Relaxed crystal structures

Pb4Zr3TiO12 (R3c), relaxed in r2SCAN:
{"group": "R3c", "cell": {"a": 11.643, "c": 14.505}, "sites": [["Pb", "6a", 0, 0, 0.283], ["Pb", "18b", 0.5046, 0.0089, 0.276], ["Ti", "6a", 0, 0, 0.0089], ["Zr", "18b", 0.4997, -0.0007, 0.0034], ["O", "18b", 0.9248, 0.8358, 0.0675], ["O", "18b", 0.4184, 0.8246, 0.0729], ["O", "18b", 0.9208, 0.3231, 0.0691], ["O", "18b", 0.4163, 0.3229, 0.069]]}

Pb4Hf3TiO12 (Pm), relaxed in HSEsol:
{"group": "Pm", "cell": {"a": 4.139, "b": 11.442, "c": 5.745, "beta": 90.85}, "sites": [["Pb", "1a", 0, 0, 0], ["Pb", "1b", 0.0051, 0.5, 0.0053], ["Pb", "2c", 0.0085, 0.261, 0.5124], ["Hf", "1a", 0.4469, 0, 0.5459], ["Hf", "2c", 0.4488, 0.2542, 0.0493], ["Ti", "1b", 0.4716, 0.5, 0.5471], ["O", "1a", 0.9301, 0, 0.5873], ["O", "1b", 0.899, 0.5, 0.5696], ["O", "2c", 0.3946, 0.3834, 0.8042], ["O", "2c", 0.4018, 0.135, 0.3226], ["O", "2c", 0.3998, 0.3789, 0.3263], ["O", "2c", 0.4028, 0.1205, 0.8253], ["O", "2c", 0.9313, 0.2598, 0.08]]}

Pb4Hf3TiO12 (R3), relaxed in r2SCAN:
{"group": "R3", "cell": {"a": 5.777, "c": 28.644}, "sites": [["Pb", "3a", 0, 0, 0.145], ["Pb", "3a", 0, 0, 0.3921], ["Pb", "3a", 0, 0, 0.6429], ["Pb", "3a", 0, 0, 0.8976], ["Ti", "3a", 0, 0, 0.0101], ["Hf", "3a", 0, 0, 0.2607], ["Hf", "3a", 0, 0, 0.5086], ["Hf", "3a", 0, 0, 0.7575], ["O", "9b", 0.8562, 0.6666, 0.0418], ["O", "9b", 0.3527, 0.1503, 0.2956], ["O", "9b", 0.8522, 0.6527, 0.5444], ["O", "9b", 0.3469, 0.1455, 0.7924]]}

Pb4Hf3TiO12 (Pc), relaxed in r2SCAN:
{"group": "Pc", "cell": {"a": 16.254, "b": 5.81, "c": 5.89, "beta": 90.53}, "sites": [["Pb", "2a", 0.106, 0.7497, 0.085], ["Pb", "2a", 0.3601, 0.7483, 0.0815], ["Pb", "2a", 0.6157, 0.7496, 0.0823], ["Pb", "2a", 0.8711, 0.7479, 0.0859], ["Ti", "2a", 0.9969, 0.2497, 0.0607], ["Hf", "2a", 0.2425, 0.2488, 0.0345], ["Hf", "2a", 0.4974, 0.2498, 0.0355], ["Hf", "2a", 0.7517, 0.2503, 0.0365], ["O", "2a", 0.0071, 0.0053, 0.2564], ["O", "2a", 0.9962, 0.5021, 0.2477], ["O", "2a", 0.117, 0.2704, -0.0063], ["O", "2a", 0.2426, -0.028, 0.2427], ["O", "2a", 0.2577, 0.4954, 0.2748], ["O", "2a", 0.3725, 0.2175, -0.0015], ["O", "2a", 0.5141, 0.0083, 0.2799], ["O", "2a", 0.4959, 0.5309, 0.2408], ["O", "2a", 0.6273, 0.287, -0.0001], ["O", "2a", 0.7513, -0.0217, 0.2514], ["O", "2a", 0.7674, 0.5001, 0.2722], ["O", "2a", 0.8831, 0.226, -0.003]]}

Hf3TiSn4O12 (R-3), relaxed in r2SCAN:
{"group": "R-3", "cell": {"a": 10.623, "c": 21.498}, "sites": [["Sn", "6c", 0, 0, 0.3978], ["Sn", "18f", 0.4996, -0.0001, 0.3977], ["Ti", "6c", 0, 0, 0.1672], ["Hf", "18f", 0.503, 0.0056, 0.1673], ["O", "18f", 0.8425, 0.9976, 0.2164], ["O", "18f", 0.8238, 0.4887, 0.2166], ["O", "18f", 0.3329, 0.9955, 0.2187], ["O", "18f", 0.3327, 0.4906, 0.2183]]}

Pb4Hf3TiO12 (Cm), relaxed in r2SCAN:
{"group": "Cm", "cell": {"a": 11.65, "b": 11.558, "c": 4.155, "beta": 90.97}, "sites": [["Pb", "2a", 0.2052, 0, 0.6085], ["Pb", "2a", 0.715, 0, 0.604], ["Pb", "4b", 0.9657, 0.2442, 0.6124], ["Ti", "2a", 0.981, 0, 0.0784], ["Hf", "2a", 0.486, 0, 0.0557], ["Hf", "4b", 0.235, 0.2481, 0.0568], ["O", "2a", -0.0014, 0, 0.5127], ["O", "2a", 0.5037, 0, 0.5389], ["O", "4b", 0.2533, 0.253, 0.5407], ["O", "4b", 0.1174, 0.1181, 0.0095], ["O", "4b", 0.877, 0.1231, 0.017], ["O", "4b", 0.3734, 0.1332, 0.0134], ["O", "4b", 0.6238, 0.1194, 0.0143]]}

Pb4Hf3TiO12 (Pc), relaxed in r2SCAN:
{"group": "Pc", "cell": {"a": 5.784, "b": 11.519, "c": 8.337, "beta": 90.78}, "sites": [["Pb", "2a", 0, -0.0005, 0], ["Pb", "2a", 0.0045, 0.5002, 0.0039], ["Pb", "2a", 0.5117, 0.2609, 0.005], ["Pb", "2a", 0.513, 0.7399, 0.005], ["Hf", "2a", 0.5418, 0, 0.2262], ["Hf", "2a", 0.0452, 0.2534, 0.2271], ["Hf", "2a", 0.0445, 0.7465, 0.2267], ["Ti", "2a", 0.5417, 0.4995, 0.2381], ["O", "2a", 0.5797, 0.9877, 0.4673], ["O", "2a", 0.5627, 0.4916, 0.452], ["O", "2a", 0.0749, 0.2688, 0.4673], ["O", "2a", 0.0685, 0.752, 0.4678], ["O", "2a", 0.3323, 0.1414, 0.2151], ["O", "2a", 0.3004, 0.8739, 0.1943], ["O", "2a", 0.8348, 0.1135, 0.2186], ["O", "2a", 0.8034, 0.8716, 0.1916], ["O", "2a", 0.788, 0.3762, 0.194], ["O", "2a", 0.8113, 0.6112, 0.2071], ["O", "2a", 0.308, 0.3851, 0.1932], ["O", "2a", 0.3327, 0.6278, 0.213]]}

Pb4Hf3TiO12 (Pc), relaxed in r2SCAN:
{"group": "Pc", "cell": {"a": 4.178, "b": 23.101, "c": 5.785, "beta": 90.74}, "sites": [["Pb", "2a", 0.023, 0.0566, 0.031], ["Pb", "2a", 0.008, 0.1791, 0.508], ["Pb", "2a", 0.003, 0.3103, -0.0019], ["Pb", "2a", 0.0041, 0.4349, 0.4979], ["Ti", "2a", 0.4725, 0.0601, 0.5474], ["Hf", "2a", 0.4516, 0.1821, 0.0423], ["Hf", "2a", 0.4517, 0.3083, 0.5411], ["Hf", "2a", 0.4518, 0.4366, 0.0416], ["O", "2a", 0.8951, 0.0583, 0.5551], ["O", "2a", 0.9311, 0.1806, 0.0744], ["O", "2a", 0.9326, 0.3095, 0.5772], ["O", "2a", 0.9329, 0.4357, 0.0764], ["O", "2a", 0.3884, -0.0001, 0.3042], ["O", "2a", 0.3966, 0.1189, 0.3163], ["O", "2a", 0.3973, 0.1184, 0.7938], ["O", "2a", 0.4069, 0.2408, 0.3196], ["O", "2a", 0.4066, 0.2493, 0.8215], ["O", "2a", 0.4049, 0.3745, 0.3129], ["O", "2a", 0.4053, 0.3704, 0.813], ["O", "2a", 0.4071, 0.4957, 0.3211]]}

Pb4TiGe3O12 (R3m), relaxed in r2SCAN:
{"group": "R3m", "cell": {"a": 5.522, "c": 38.278}, "sites": [["Pb", "3a", 0, 0, 0.1817], ["Pb", "3a", 0, 0, 0.3423], ["Pb", "3a", 0, 0, 0.6477], ["Pb", "3a", 0, 0, 0.7997], ["Ti", "3a", 0, 0, 0.0622], ["Ge", "3a", 0, 0, 0.2603], ["Ge", "3a", 0, 0, 0.5403], ["Ge", "3a", 0, 0, 0.7244], ["O", "9b", 0.8266, 0.1734, 0.0282], ["O", "9b", 0.144, 0.856, 0.2924], ["O", "9b", 0.821, 0.179, 0.5581], ["O", "9b", 0.1605, 0.8395, 0.7568]]}

Pb4TiGe3O12 (R-3m), relaxed in r2SCAN:
{"group": "R-3m", "cell": {"a": 5.464, "c": 26.776}, "sites": [["Pb", "6c", 0, 0, 0.1263], ["Pb", "6c", 0, 0, 0.3768], ["Ti", "3a", 0, 0, 0], ["Ge", "3b", 0, 0, 0.5], ["Ge", "6c", 0, 0, 0.2502], ["O", "18h", 0.164, 0.836, 0.7095], ["O", "18h", 0.1661, 0.8339, 0.4585]]}
